Relaxed structures from a DFT study of an N vacancy near the interface of Si3N4 on Si(001)

They can include metastable forms and reference structures, such as a clean host or a free molecule. Learned potentials proposed many of the starting structures, and made any amorphous part.

A periodic cell (H18N71Si163, net moment 1 μB), relaxed in r2SCAN:
252
Lattice="11.5491 0 0 0 11.5491 0 0.5542 0.4135 28.1478" pbc="T T T"
N 6.766 3.522 0.049
Si 6.578 8.944 0.047
N 11.383 4.965 0.114
N 6.581 10.63 0.126
H 0.072 5.937 0.273
N 4.188 0.238 0.562
Si 9.727 0.443 0.787
Si 2.819 3.601 0.925
Si 9.897 4.514 0.989
Si 9.731 8.45 0.965
Si 2.566 0.031 1.222
Si 2.854 7.802 1.328
Si 5.652 3.747 1.353
Si 5.667 11.408 1.407
Si 5.236 7.847 1.556
Si 9.992 2.349 2.216
Si 2.26 5.712 2.3
Si 9.799 6.372 2.364
Si 5.899 5.825 2.529
Si 9.649 10.195 2.474
Si 6.064 1.858 2.646
Si 2.351 1.954 2.571
Si 2.193 9.704 2.582
Si 5.744 9.685 2.94
Si 0.253 6.046 3.645
Si 0.281 2.192 3.725
Si 8.102 2.141 3.76
Si 7.911 6.055 3.772
Si 0.123 9.896 3.757
Si 4.005 5.811 3.919
Si 4.157 1.949 4.036
Si 7.854 9.853 3.958
Si 3.865 9.758 4.227
Si 0.22 4.122 5.086
Si 7.958 4.082 5.117
Si 0.208 7.921 5.108
Si 0.219 0.256 5.154
Si 7.937 0.262 5.25
Si 7.882 7.891 5.244
Si 4.074 3.94 5.297
Si 3.981 7.731 5.339
Si 4.021 0.148 5.488
Si 9.864 4.072 6.504
Si 9.851 7.861 6.537
Si 9.868 0.195 6.592
Si 2.087 4.039 6.556
Si 6.045 4.042 6.559
Si 2.04 7.857 6.612
Si 5.963 7.856 6.61
Si 2.034 0.212 6.686
Si 6.034 0.204 6.681
Si 9.841 2.164 7.91
Si 9.839 5.957 7.93
Si 9.85 9.776 7.937
Si 2.057 2.163 7.983
Si 5.998 2.16 7.981
Si 2.074 5.939 7.955
Si 5.989 5.942 7.959
Si 2.084 9.776 7.974
Si 5.995 9.774 7.975
Si 4.025 2.162 9.293
Si 7.934 2.16 9.311
Si 0.183 5.938 9.338
Si 4.026 5.963 9.284
Si 7.91 5.956 9.307
Si 4.038 9.781 9.304
Si 7.917 9.753 9.326
Si 11.707 2.16 9.351
Si 0.191 9.751 9.358
Si 4.03 0.192 10.594
Si 7.912 0.192 10.598
Si 11.73 0.183 10.628
Si 4.012 4.077 10.68
Si 7.898 4.075 10.712
Si 11.731 4.069 10.745
Si 7.891 7.83 10.73
Si 11.744 7.822 10.749
Si 4.029 7.852 10.697
Si 5.966 0.227 11.917
Si 2.117 0.209 11.959
Si 5.928 4.089 12.04
Si 9.812 11.678 11.969
Si 2.125 4.084 12.1
Si 9.81 4.077 12.093
Si 2.134 7.835 12.124
Si 5.934 7.835 12.094
Si 9.809 7.789 12.108
Si 5.892 2.129 13.311
Si 9.814 2.064 13.27
Si 2.083 9.859 13.332
Si 5.986 9.875 13.276
Si 2.154 2.106 13.356
Si 9.804 9.762 13.356
Si 2.15 5.934 13.605
Si 5.892 5.917 13.557
Si 9.81 5.923 13.595
Si 7.86 2.021 14.53
Si 11.734 2.026 14.597
Si 4.056 10.022 14.574
Si 7.869 9.739 14.679
Si 11.715 9.78 14.716
Si 4.034 2.192 14.792
Si 7.817 5.846 14.922
Si 11.769 5.927 14.99
Si 4.035 5.928 15.117
Si 7.852 11.72 15.926
Si 4.125 8.222 15.978
Si 11.644 11.727 16.023
Si 4.016 0.279 16.13
Si 7.868 3.741 16.081
Si 11.719 3.793 16.101
Si 7.772 7.866 16.15
Si 11.842 7.98 16.25
Si 3.999 3.804 16.575
H 9.611 9.786 17.141
Si 9.684 0.677 17.29
Si 9.797 3.153 17.286
Si 9.741 8.298 17.313
Si 2.36 8.678 17.401
Si 6.03 11.698 17.392
Si 1.991 11.786 17.405
Si 5.909 8.527 17.474
Si 6.171 3.215 17.648
Si 1.807 3.307 17.737
N 6.076 10.13 18.186
N 2.105 10.245 18.264
N 6.277 1.546 18.461
N 1.624 1.638 18.487
N 2.775 7.429 18.551
H 6.391 6.675 18.829
N 5.657 7.374 18.751
N 9.804 3.996 18.877
N 6.65 4.332 18.949
N 1.338 4.522 18.946
H 11.585 7.172 18.899
H 6.809 10.095 18.907
N 4.019 5.093 19.443
Si 4.181 6.826 19.416
Si 9.921 11.148 19.408
Si 1.356 7.324 19.539
N 11.124 9.882 19.453
Si 9.812 8.704 19.622
Si 8.225 4.061 19.675
Si 11.329 4.25 19.765
Si 1.239 10.143 19.797
Si 0.776 1.363 20.054
N 8.739 10.07 20.127
N 10.663 0.863 20.234
Si 6.41 1.68 20.223
Si 5.371 4.296 20.193
Si 2.472 4.885 20.272
H 10.041 1.647 20.405
N 1.634 8.725 20.549
N 7.82 2.612 20.616
N 5.1 2.701 20.704
N 0.495 2.922 20.658
N 1.745 6.325 20.818
N 1.586 11.531 20.811
H 4.001 10.247 20.867
N 9.276 7.75 20.99
H 6.11 8.659 21.047
N 8.385 5.04 21.091
N 4.159 7.161 21.195
N 10.942 5.063 21.278
N 5.987 0.563 21.521
Si 2.579 7.715 21.529
H 6.515 5.786 21.617
Si 8.335 9.207 21.602
N 5.781 5.091 21.676
Si 9.581 6.142 21.696
N 6.61 9.216 21.739
N 3.087 4.362 21.823
N 3.983 10.385 21.88
Si 11.236 3.478 22.046
Si 8.285 3.582 21.999
Si 4.884 1.802 22.169
Si 4.287 5.691 22.229
Si 2.65 11.463 22.231
Si 5.69 10.569 22.297
N 3.171 1.564 22.374
N 9.771 2.773 22.386
H 11.551 8.756 22.471
Si 2.49 3.09 22.842
H 11.012 11.553 22.794
N 11.274 7.958 23.032
N 2.398 8.058 23.114
N 0.803 3.013 23.214
N 8.945 9.525 23.235
N 9.244 6.405 23.436
N 7.971 3.79 23.712
N 5.44 2.059 23.831
Si 9.795 8.069 23.835
N 2.091 10.818 23.801
N 10.881 11.502 23.804
N 8.209 0.926 23.85
Si 9.088 2.397 23.903
N 4.201 5.922 23.936
Si 1.074 7.415 23.909
N 1.299 5.762 24.009
N 6.029 10.821 24.011
H 4.428 7.904 24.245
Si 9.217 11.064 24.174
Si 2.655 9.224 24.315
Si 6.576 0.88 24.445
N 3.049 3.52 24.386
H 0.542 5.256 24.459
Si 8.346 5.303 24.501
Si 2.762 5.205 24.707
N 4.293 8.808 24.689
Si 11.958 2.721 24.838
Si 0.791 11.52 24.764
N 6.985 6.247 24.949
N 10.251 2.481 25.079
Si 4.434 2.793 25.09
Si 5.427 5.615 25.102
N 1.385 8.408 25.31
Si 5.553 9.748 25.289
N 1.28 1.465 25.517
N 10.093 8.375 25.554
N 5.113 4.139 25.908
N 11.909 4.063 25.895
N 8.807 10.814 25.852
N 9.065 4.842 26.036
N 11.892 10.694 26.141
N 6.588 0.997 26.19
N 3.925 1.651 26.266
Si 10.277 3.693 26.261
N 6.984 8.811 26.289
Si 11.661 9.017 26.259
N 2.676 5.464 26.409
Si 8.816 9.2 26.352
Si 6.727 7.054 26.494
N 5.132 6.534 26.634
N 4.777 10.537 26.553
Si 2.319 1.7 26.902
Si 5.052 0.605 26.99
H 4.058 10.003 27.022
Si 8.017 11.924 27.025
Si 1.393 4.563 27.135
Si 4.237 5.136 27.131
H 10.263 3.244 27.65
Si 8.531 5.05 27.702
N 7.764 6.563 27.729
N 2.178 3.196 27.838
Si 12.015 11.063 27.818
N 9.051 1.319 27.888
H 3.029 8.377 28.042
N 11.617 9.23 28.026
N 2.048 11.882 27.985
H 7.61 2.961 28.074
H 8.383 7.287 28.082
N 8.854 8.979 28.062

A periodic cell (H18N71Si163, charge +1), relaxed in HSE06:
252
Lattice="11.5491 0 0 0 11.5491 0 0.5542 0.4135 28.1478" pbc="T T T"
Si 6.583 8.941 0.016
N 6.697 3.597 0.096
N 6.591 10.625 0.108
N 11.431 4.811 0.245
H 0.134 5.79 0.298
N 4.229 0.23 0.557
Si 9.746 0.414 0.745
Si 9.727 8.435 0.935
Si 9.865 4.491 1.013
Si 2.581 0.066 1.125
Si 3.401 4.11 1.311
Si 1.866 2.291 1.448
Si 2.961 7.967 1.389
Si 5.697 11.403 1.384
Si 5.756 3.87 1.533
Si 5.318 7.899 1.609
Si 9.938 2.338 2.187
Si 9.861 6.388 2.353
Si 9.691 10.197 2.444
Si 2.432 5.975 2.492
Si 6.173 1.873 2.628
Si 6.051 5.939 2.649
Si 2.254 9.85 2.63
Si 5.83 9.741 2.969
Si 0.366 2.299 3.486
Si 0.313 6.125 3.655
Si 0.162 9.948 3.744
Si 8.17 2.153 3.809
Si 8.043 6.142 3.847
Si 4.17 6.004 4.05
Si 7.935 9.9 3.977
Si 3.947 9.844 4.238
Si 4.526 2.052 4.253
Si 0.295 0.374 5.033
Si 0.278 4.151 4.995
Si 8.024 4.126 5.122
Si 0.262 7.993 5.117
Si 8.022 0.299 5.275
Si 4.094 4.067 5.329
Si 7.968 7.97 5.301
Si 4.021 0.213 5.515
Si 4.068 7.876 5.45
Si 2.089 4.083 6.548
Si 9.945 4.104 6.481
Si 9.976 0.273 6.565
Si 6.124 4.083 6.575
Si 2.076 7.926 6.637
Si 9.93 7.932 6.573
Si 2.025 0.287 6.676
Si 6.108 0.299 6.68
Si 6.054 7.945 6.668
Si 9.897 2.217 7.908
Si 9.895 5.995 7.918
Si 9.923 9.859 7.939
Si 2.083 2.22 7.989
Si 6.04 2.222 8.007
Si 2.098 5.988 7.952
Si 6.021 6 7.972
Si 2.103 9.849 7.981
Si 6.033 9.863 8.001
Si 4.052 2.207 9.298
Si 7.989 2.208 9.318
Si 0.216 5.978 9.347
Si 4.051 6.001 9.283
Si 7.96 5.987 9.298
Si 4.062 9.841 9.307
Si 7.976 9.838 9.323
Si 0.192 2.208 9.369
Si 0.23 9.809 9.386
Si 4.052 0.239 10.605
Si 7.947 0.248 10.618
Si 0.209 0.234 10.651
Si 4.035 4.117 10.686
Si 7.93 4.118 10.719
Si 4.049 7.896 10.69
Si 7.918 7.88 10.707
Si 11.759 4.111 10.759
Si 0.22 7.862 10.755
Si 5.988 0.262 11.924
Si 2.142 0.245 11.975
Si 5.952 4.119 12.042
Si 9.838 11.716 11.99
Si 2.15 4.114 12.109
Si 9.835 4.11 12.103
Si 9.826 7.821 12.103
Si 2.157 7.862 12.127
Si 5.959 7.867 12.082
Si 9.827 2.099 13.286
Si 5.903 2.159 13.318
Si 2.096 9.884 13.335
Si 5.999 9.901 13.273
Si 2.168 2.137 13.369
Si 9.811 9.788 13.361
Si 5.906 5.946 13.553
Si 2.166 5.96 13.61
Si 9.818 5.953 13.599
Si 7.867 2.042 14.539
Si 11.745 2.046 14.607
Si 4.067 10.032 14.576
Si 7.873 9.753 14.685
Si 11.724 9.793 14.714
Si 4.043 2.205 14.801
Si 7.823 5.86 14.927
Si 11.778 5.942 14.99
Si 4.046 5.936 15.119
Si 7.847 11.736 15.927
Si 4.123 8.227 15.979
Si 11.645 11.737 16.02
Si 4.013 0.284 16.132
Si 7.852 3.752 16.094
Si 11.709 3.806 16.11
Si 7.767 7.878 16.154
Si 11.843 7.991 16.246
Si 3.989 3.808 16.583
H 9.615 9.806 17.131
Si 9.684 0.678 17.283
Si 9.783 3.153 17.29
Si 9.742 8.314 17.302
Si 2.355 8.674 17.402
Si 6.022 11.701 17.393
Si 1.984 11.781 17.408
Si 5.896 8.526 17.482
Si 6.148 3.21 17.662
Si 1.789 3.298 17.744
N 6.082 10.132 18.176
N 2.095 10.236 18.257
N 6.251 1.546 18.466
N 1.61 1.631 18.484
N 2.76 7.416 18.547
N 5.625 7.371 18.755
N 9.779 3.978 18.883
H 6.374 6.695 18.864
H 11.572 7.173 18.867
H 6.817 10.098 18.891
N 6.618 4.319 18.964
N 1.312 4.5 18.955
Si 4.156 6.806 19.425
N 11.116 9.858 19.436
Si 9.916 11.124 19.394
N 3.992 5.073 19.451
Si 1.338 7.309 19.526
Si 9.807 8.684 19.615
Si 8.197 4.041 19.679
Si 11.303 4.226 19.77
Si 1.226 10.124 19.785
Si 0.759 1.346 20.047
N 8.738 10.044 20.114
N 10.651 0.84 20.223
Si 6.374 1.676 20.229
Si 5.341 4.282 20.214
Si 2.444 4.867 20.276
H 10.029 1.619 20.404
N 1.615 8.706 20.544
N 7.785 2.6 20.621
N 5.064 2.686 20.718
N 0.469 2.9 20.664
N 1.71 6.306 20.808
N 1.569 11.51 20.794
H 3.971 10.203 20.871
N 9.262 7.727 20.98
H 6.087 8.65 21.028
N 8.35 5.024 21.091
N 4.126 7.124 21.206
N 10.909 5.037 21.28
N 5.95 0.551 21.522
Si 2.549 7.684 21.523
Si 8.315 9.18 21.58
N 5.737 5.066 21.705
H 6.462 5.768 21.65
Si 9.55 6.118 21.693
N 6.591 9.211 21.711
N 3.039 4.337 21.832
N 3.959 10.358 21.878
Si 11.201 3.457 22.047
Si 8.25 3.57 21.999
Si 4.841 1.776 22.174
Si 2.62 11.429 22.215
Si 4.232 5.653 22.253
Si 5.666 10.551 22.285
N 3.131 1.53 22.371
N 9.732 2.755 22.382
H 11.536 8.644 22.434
H 10.94 11.54 22.744
Si 2.443 3.053 22.84
N 11.248 7.881 23.033
N 2.368 7.989 23.115
N 0.759 2.997 23.223
N 8.915 9.484 23.216
N 9.186 6.378 23.428
N 7.935 3.763 23.712
N 8.167 0.896 23.828
N 5.392 2.02 23.841
Si 9.758 8.027 23.811
N 2.032 10.756 23.762
N 10.817 11.473 23.752
Si 9.046 2.367 23.89
Si 1.049 7.349 23.919
N 4.139 5.86 23.974
N 6.004 10.788 24.002
N 1.267 5.708 24.112
Si 9.166 11.028 24.137
H 4.378 7.869 24.3
Si 2.612 9.181 24.293
Si 6.542 0.851 24.429
N 3.009 3.449 24.391
Si 8.3 5.277 24.499
H 0.515 5.225 24.596
N 4.247 8.793 24.701
Si 0.715 11.443 24.701
Si 11.904 2.669 24.837
Si 2.722 5.107 24.771
N 6.934 6.208 24.96
N 10.198 2.446 25.078
Si 4.395 2.75 25.105
Si 5.379 5.566 25.121
N 1.357 8.362 25.302
Si 5.519 9.73 25.283
N 1.228 1.372 25.443
N 10.051 8.327 25.532
N 8.761 10.78 25.815
N 11.866 3.984 25.935
N 5.085 4.088 25.934
N 9.025 4.822 26.039
N 11.808 10.638 26.094
N 6.571 0.988 26.175
Si 11.614 8.962 26.221
N 3.867 1.628 26.3
Si 10.218 3.647 26.268
N 6.948 8.788 26.296
Si 8.788 9.171 26.322
N 2.65 5.207 26.514
Si 6.673 7.026 26.493
N 5.077 6.492 26.634
N 4.775 10.527 26.559
Si 2.226 1.5 26.836
Si 5.049 0.596 26.98
H 3.976 10.053 26.953
Si 8.012 11.904 26.991
Si 1.342 4.348 27.237
Si 4.234 5.074 27.182
H 10.152 3.234 27.67
Si 8.499 5.061 27.702
N 7.728 6.573 27.731
Si 12.011 10.96 27.773
N 9.071 1.27 27.853
N 1.778 2.815 27.927
N 2.099 11.643 27.888
H 8.366 7.307 28.027
N 8.853 8.969 28.035
N 11.607 9.17 27.99
H 7.455 3.026 28.083
H 3.091 8.413 28.113

A periodic cell (H18N71Si163, charge +1), relaxed in HSE06:
252
Lattice="11.5491 0 0 0 11.5491 0 0.5542 0.4135 28.1478" pbc="T T T"
H 7.3 2.516 0
Si 6.566 8.936 0.013
N 6.971 3.492 0.12
N 11.422 5 0.119
N 6.564 10.618 0.117
H 0.072 5.988 0.211
N 4.171 0.223 0.565
Si 9.702 0.452 0.781
Si 2.615 3.558 0.961
Si 9.944 4.55 0.99
Si 9.718 8.473 0.955
Si 2.554 11.553 1.219
Si 2.823 7.783 1.324
Si 5.953 3.755 1.426
Si 5.644 11.368 1.393
Si 5.206 7.859 1.528
Si 9.996 2.36 2.199
Si 2.188 5.698 2.288
Si 9.795 6.397 2.363
Si 5.891 5.876 2.536
Si 9.638 10.209 2.471
Si 2.353 1.905 2.604
Si 2.176 9.685 2.584
Si 6.034 1.799 2.654
Si 5.728 9.667 2.943
Si 0.268 2.189 3.732
Si 0.224 6.052 3.668
Si 8.1 2.156 3.75
Si 7.917 6.054 3.78
Si 0.108 9.896 3.758
Si 3.97 5.775 3.891
Si 7.843 9.851 3.951
Si 4.151 1.946 4.062
Si 3.847 9.745 4.225
Si 0.208 4.12 5.093
Si 7.945 4.082 5.124
Si 0.194 7.929 5.119
Si 0.208 0.252 5.157
Si 7.915 0.261 5.242
Si 7.868 7.895 5.246
Si 4.065 3.938 5.309
Si 3.96 7.71 5.319
Si 4.012 0.131 5.496
Si 9.855 4.069 6.511
Si 9.837 7.858 6.541
Si 9.852 0.198 6.586
Si 2.074 4.038 6.563
Si 6.036 4.041 6.568
Si 5.942 7.845 6.6
Si 2.031 7.851 6.612
Si 2.023 0.21 6.689
Si 6.024 0.199 6.686
Si 9.829 2.161 7.913
Si 9.829 5.956 7.935
Si 9.833 9.777 7.935
Si 2.049 2.16 7.987
Si 5.989 2.155 7.985
Si 2.064 5.938 7.961
Si 5.98 5.941 7.963
Si 2.078 9.773 7.973
Si 5.982 9.764 7.972
Si 4.017 2.161 9.297
Si 7.925 2.158 9.315
Si 11.723 5.937 9.341
Si 4.018 5.962 9.287
Si 7.902 5.955 9.312
Si 7.904 9.748 9.326
Si 4.029 9.779 9.305
Si 11.697 2.158 9.352
Si 11.729 9.749 9.353
Si 4.024 0.19 10.595
Si 7.902 0.188 10.599
Si 11.723 0.18 10.627
Si 4.006 4.076 10.683
Si 7.891 4.072 10.716
Si 11.723 4.066 10.746
Si 7.884 7.828 10.735
Si 11.735 7.822 10.75
Si 4.023 7.851 10.7
Si 5.959 0.225 11.92
Si 2.111 0.207 11.958
Si 5.923 4.088 12.044
Si 9.805 11.675 11.969
Si 2.119 4.083 12.099
Si 9.804 4.077 12.095
Si 2.127 7.834 12.124
Si 5.928 7.833 12.099
Si 9.803 7.788 12.111
Si 5.888 2.127 13.312
Si 9.811 2.062 13.269
Si 2.078 9.858 13.332
Si 5.983 9.873 13.279
Si 2.15 2.105 13.354
Si 9.799 9.762 13.359
Si 2.145 5.933 13.604
Si 5.889 5.916 13.561
Si 9.805 5.922 13.598
Si 7.857 2.022 14.531
Si 11.732 2.026 14.596
Si 4.051 10.02 14.574
Si 7.865 9.741 14.685
Si 11.712 9.78 14.716
Si 4.029 2.189 14.79
Si 7.814 5.846 14.927
Si 11.766 5.927 14.99
Si 4.03 5.922 15.116
Si 7.851 11.725 15.929
Si 4.121 8.217 15.977
Si 11.646 11.727 16.021
Si 4.015 0.277 16.13
Si 7.865 3.739 16.084
Si 11.719 3.792 16.101
Si 7.773 7.869 16.153
Si 11.843 7.981 16.25
Si 3.995 3.8 16.572
H 9.62 9.806 17.131
Si 9.689 0.679 17.282
Si 9.798 3.15 17.285
Si 9.745 8.314 17.308
Si 2.36 8.681 17.403
Si 6.029 11.701 17.394
Si 1.992 11.787 17.404
Si 5.904 8.529 17.471
Si 6.167 3.21 17.652
Si 1.808 3.307 17.738
N 6.083 10.132 18.177
N 2.109 10.246 18.261
N 6.271 1.549 18.466
N 1.628 1.641 18.482
N 2.773 7.434 18.556
N 5.647 7.379 18.75
H 6.378 6.678 18.822
N 9.806 3.991 18.875
N 6.647 4.329 18.949
N 1.34 4.52 18.95
H 11.586 7.189 18.89
H 6.82 10.095 18.889
N 4.019 5.095 19.447
Si 4.176 6.828 19.42
N 11.137 9.88 19.444
Si 9.938 11.147 19.396
Si 1.357 7.33 19.539
Si 9.826 8.71 19.617
Si 8.226 4.061 19.669
Si 11.331 4.245 19.76
Si 1.249 10.145 19.792
Si 0.786 1.364 20.044
N 8.759 10.072 20.122
N 10.678 0.863 20.22
Si 6.409 1.694 20.223
Si 5.372 4.301 20.197
Si 2.473 4.891 20.273
H 10.057 1.644 20.396
N 7.819 2.622 20.618
N 1.635 8.727 20.554
N 5.101 2.708 20.714
N 0.501 2.921 20.657
N 1.742 6.328 20.82
N 1.598 11.534 20.806
H 3.995 10.227 20.888
N 9.295 7.761 20.992
H 6.129 8.675 21.044
N 8.388 5.048 21.083
N 4.156 7.159 21.201
N 10.942 5.06 21.274
N 5.992 0.576 21.526
Si 2.578 7.712 21.53
H 6.52 5.787 21.612
Si 8.351 9.218 21.594
N 5.785 5.096 21.677
Si 9.585 6.148 21.686
N 6.626 9.235 21.732
N 3.091 4.373 21.829
N 3.992 10.397 21.894
Si 11.239 3.48 22.039
Si 8.293 3.592 21.991
Si 4.884 1.803 22.17
Si 4.29 5.691 22.23
Si 2.654 11.472 22.226
Si 5.7 10.58 22.292
N 3.172 1.572 22.377
N 9.774 2.773 22.38
H 11.57 8.696 22.432
Si 2.498 3.1 22.84
H 11.007 11.563 22.799
N 11.288 7.94 23.043
N 2.405 8.062 23.118
N 0.812 3.036 23.213
N 8.959 9.536 23.232
N 9.234 6.422 23.422
N 7.984 3.799 23.706
N 5.434 2.046 23.839
Si 9.8 8.078 23.82
N 2.087 10.831 23.799
N 10.877 11.522 23.808
N 8.211 0.934 23.866
Si 9.093 2.403 23.894
Si 1.09 7.418 23.924
N 4.223 5.911 23.951
N 6.041 10.816 24.01
N 1.34 5.774 24.065
Si 9.218 11.071 24.176
H 4.42 7.913 24.25
Si 2.654 9.241 24.307
Si 6.576 0.876 24.446
N 3.059 3.513 24.395
H 0.575 5.253 24.473
Si 8.356 5.317 24.48
Si 2.799 5.194 24.732
N 4.286 8.812 24.702
Si 11.968 2.732 24.828
Si 0.787 11.529 24.758
N 6.994 6.241 24.962
N 10.262 2.494 25.067
Si 4.438 2.776 25.094
Si 5.443 5.597 25.112
N 1.389 8.426 25.314
Si 5.55 9.753 25.283
N 1.275 1.474 25.524
N 10.092 8.386 25.545
N 5.152 4.107 25.915
N 11.915 4.076 25.888
N 8.798 10.819 25.857
N 9.097 4.873 26.011
N 11.884 10.709 26.136
N 6.571 0.995 26.192
Si 10.285 3.701 26.24
Si 11.653 9.034 26.244
N 3.911 1.67 26.301
N 6.98 8.805 26.294
Si 8.817 9.204 26.346
N 2.738 5.4 26.458
Si 6.739 7.041 26.5
N 4.774 10.538 26.551
N 5.158 6.487 26.665
Si 2.298 1.694 26.913
Si 5.041 0.602 26.992
H 4.033 10.01 26.987
Si 7.998 11.925 27.022
Si 1.387 4.573 27.127
Si 4.308 5.064 27.163
H 10.237 3.249 27.632
Si 8.634 5.1 27.674
N 7.776 6.557 27.742
Si 11.989 11.07 27.81
N 9.008 1.331 27.906
N 2.092 3.189 27.876
H 3.004 8.365 28.04
N 11.598 9.25 28.014
N 2.023 11.886 27.997
H 8.367 7.301 28.105
N 8.841 8.975 28.056
